Relaxed structures from a DFT study of these cases:
- bulk polar (Pca21) ZrO2; stress-free
- bulk CsCl-type CoAl; stress-free
- a shorted capacitor of polar (Pca21) ZrO2 (001) between CoAl(110) electrodes; 8 cation planes thick, CsCl-type CoAl strained to fit the film, abrupt single-domain model

They can include metastable forms, forms that only their symmetry keeps from distorting, and reference structures, such as a clean host or a free molecule. Many lattices were held, and may come from another functional. Learned potentials proposed many of the starting structures, and made any amorphous part.

A periodic stack of film and electrode (40 Al, 40 Co, 96 O and 48 Zr atoms), relaxed in r2SCAN+rVV10 with its third lattice vector free:
224
Lattice="5.2694 0 0 0 15.1772 0 -1.8279 -6.8015 31.1881" pbc="T T T"
Zr 5.049 9.999 0.109
Zr 5.031 15.113 0.067
Zr 2.406 2.586 0.198
O 3.322 5.915 0.586
O 0.669 6.621 0.604
O 0.707 11.729 0.644
O 3.307 11.044 0.708
O 3.303 0.9 0.785
O 0.65 1.581 0.801
O 3.985 13.649 1.209
O 1.355 14.103 1.215
O 3.991 3.565 1.31
O 1.328 4.026 1.273
O 3.967 8.587 1.263
O 1.351 9.04 1.28
Zr 0.128 7.627 2.547
Zr 0.124 12.705 2.541
Zr 2.741 -0.124 2.575
Zr 0.106 2.589 2.629
Zr 2.77 4.968 2.562
Zr 2.751 9.999 2.587
O 4.529 0.855 3.245
O 1.915 1.624 3.221
O 4.548 5.921 3.198
O 1.921 6.69 3.174
O 4.561 10.959 3.166
O 1.9 11.726 3.204
O 3.824 3.577 3.828
O 1.204 3.99 3.817
O 3.838 8.614 3.806
O 1.196 9.021 3.81
O 3.828 13.659 3.783
O 1.184 14.086 3.787
Zr -0.218 -0.122 5.108
Zr 2.426 2.596 5.121
Zr -0.207 4.946 5.12
Zr 2.429 7.657 5.11
Zr -0.204 9.99 5.103
Zr 2.42 12.701 5.099
O 3.262 0.848 5.735
O 0.626 1.626 5.722
O 3.265 5.913 5.721
O 0.637 6.687 5.722
O 3.266 10.96 5.704
O 0.629 11.735 5.718
O 1.346 -1.086 6.335
O 3.977 13.665 6.338
O 3.982 3.56 6.356
O 1.346 3.979 6.356
O 3.984 8.614 6.353
O 1.349 9.038 6.353
Zr 2.754 -0.123 7.636
Zr 0.12 2.592 7.645
Zr 2.756 4.949 7.645
Zr 2.763 9.996 7.647
Zr 0.121 12.702 7.633
Zr 0.129 7.657 7.652
O 4.552 0.843 8.245
O 1.919 1.628 8.246
O 4.56 5.905 8.24
O 4.556 10.958 8.244
O 1.924 11.746 8.235
O 1.923 6.696 8.251
O 3.835 -1.509 8.878
O 1.2 -1.085 8.873
O 3.837 3.56 8.884
O 1.2 3.982 8.887
O 3.842 8.61 8.899
O 1.209 9.046 8.9
Zr -0.213 -0.128 10.159
Zr 2.422 2.604 10.164
Zr -0.211 4.959 10.174
Zr 2.415 7.663 10.195
Zr -0.22 9.994 10.192
Zr 2.422 12.697 10.167
O 3.241 5.894 10.748
O 0.606 11.763 10.745
O 3.254 0.842 10.758
O 0.617 1.636 10.756
O 0.607 6.719 10.752
O 3.242 10.939 10.75
O 3.977 -1.511 11.416
O 1.335 -1.079 11.407
O 3.969 3.559 11.412
O 1.343 3.99 11.419
O 3.96 8.604 11.452
O 1.325 9.057 11.451
Zr 0.132 -2.493 12.695
Zr 2.755 -0.119 12.663
Zr 0.119 2.598 12.664
Zr 2.766 4.977 12.698
Zr 0.137 7.669 12.731
Zr 2.771 9.994 12.731
O 1.937 1.66 13.247
O -0.652 5.852 13.192
O 1.973 6.766 13.207
O -0.663 10.898 13.21
O 1.981 11.81 13.192
O -0.699 0.822 13.251
O 3.839 -1.513 13.947
O 1.227 -1.042 13.947
O 3.862 3.526 13.947
O 1.203 3.995 13.947
O 3.88 8.597 14.012
O 1.245 9.068 14.013
Zr 2.392 -2.478 15.187
Zr -0.249 -0.14 15.158
Zr 2.387 2.618 15.154
Zr -0.245 4.96 15.187
Zr 2.42 7.647 15.255
Zr -0.217 10.021 15.257
O 0.51 -3.264 15.483
O 3.143 5.752 15.476
O 0.527 6.781 15.592
O 3.159 10.88 15.594
O 3.199 0.83 15.693
O 0.566 1.65 15.693
O 3.87 -1.493 16.509
O 1.227 -1.007 16.536
O 3.859 3.488 16.532
O 1.237 3.971 16.503
O 3.953 8.568 16.554
O 1.317 9.096 16.555
Zr 0.077 -2.5 17.57
Zr 2.717 -0.014 17.607
Zr 0.082 2.501 17.603
Zr 2.71 4.989 17.558
O 2.204 6.956 17.636
O -0.437 10.715 17.636
Zr 0.174 7.622 17.671
Zr 2.808 10.032 17.684
O -0.62 5.719 17.842
O 2.011 -3.246 17.862
O -0.666 0.691 18.085
O 1.968 1.793 18.098
Al 0.168 10.537 19.45
Al 2.805 7.124 19.461
Co 1.747 -2.655 19.807
Co -0.883 5.135 19.782
Co 1.792 1.208 20.021
Co -0.846 1.262 20.013
Al 0.455 -0.708 20.108
Al 3.086 3.187 20.083
Co -0.841 -2.609 20.193
Co 1.779 5.091 20.157
Co -1.033 8.75 20.228
Co 1.608 8.926 20.231
Al 3.09 -0.762 20.298
Al 0.454 3.23 20.289
Al 0.389 6.969 20.431
Al 3.032 10.706 20.451
Al 0.441 -2.586 22.138
Al 0.443 1.244 22.121
Al 3.077 1.234 22.122
Al 3.075 5.072 22.094
Al 3.066 -2.577 22.225
Co -0.861 -0.665 22.245
Co 1.741 -0.667 22.224
Co -0.899 3.141 22.201
Co 1.778 3.143 22.22
Al 0.428 5.061 22.19
Co -0.937 6.944 22.336
Co 1.757 6.948 22.314
Al 0.387 8.838 22.268
Al 3.022 8.833 22.273
Co -0.877 -4.455 22.355
Co 1.7 -4.454 22.375
Co -0.882 1.242 24.207
Co 1.749 1.236 24.207
Al 0.434 3.14 24.216
Co -0.906 5.032 24.208
Co 1.758 5.04 24.224
Al 3.056 -4.452 24.349
Co -0.885 -2.551 24.294
Co 1.739 -2.546 24.277
Al 0.43 -0.654 24.262
Al 3.07 -0.653 24.252
Al 3.062 3.137 24.258
Al 0.419 6.94 24.317
Al 0.418 -4.453 24.401
Al 3.054 6.942 24.354
Co -0.902 8.835 24.368
Co 1.733 8.832 24.366
Co -0.866 3.138 26.244
Co 1.718 3.136 26.249
Al 0.421 5.038 26.204
Al 0.429 -2.544 26.333
Al 3.067 -2.534 26.329
Co -0.885 -0.634 26.283
Co 1.749 -0.636 26.28
Al 0.433 1.257 26.274
Al 3.064 1.264 26.26
Al 3.056 5.029 26.312
Co -0.924 -4.447 26.434
Co 1.768 -4.447 26.426
Co -0.898 6.926 26.381
Co 1.739 6.93 26.377
Al 0.422 8.832 26.43
Al 3.054 8.814 26.443
Co -0.867 1.257 28.249
Al 3.044 3.187 28.231
Co -0.765 4.926 28.215
Co 1.585 4.952 28.218
Co -0.89 -2.428 28.312
Co 1.772 -2.442 28.29
Al 3.077 -0.572 28.346
Co 1.746 1.239 28.272
Al 0.413 -4.4 28.397
Al 0.438 -0.618 28.368
Co -0.927 8.895 28.428
Al 0.431 6.974 28.455
Co 1.779 8.915 28.455
Al 3.044 6.743 28.565
Al 3.072 -4.372 28.915
Al 0.434 3.116 28.982
O -0.885 7.365 29.787
O 1.761 7.436 29.85
O -0.873 -3.45 29.957
O 1.843 -3.349 29.983
O -0.805 2.125 29.989
O 1.761 2.235 29.968
Zr 3.228 -1.94 31.146
Zr 0.589 0.863 31.179
Zr 0.606 5.898 31.177
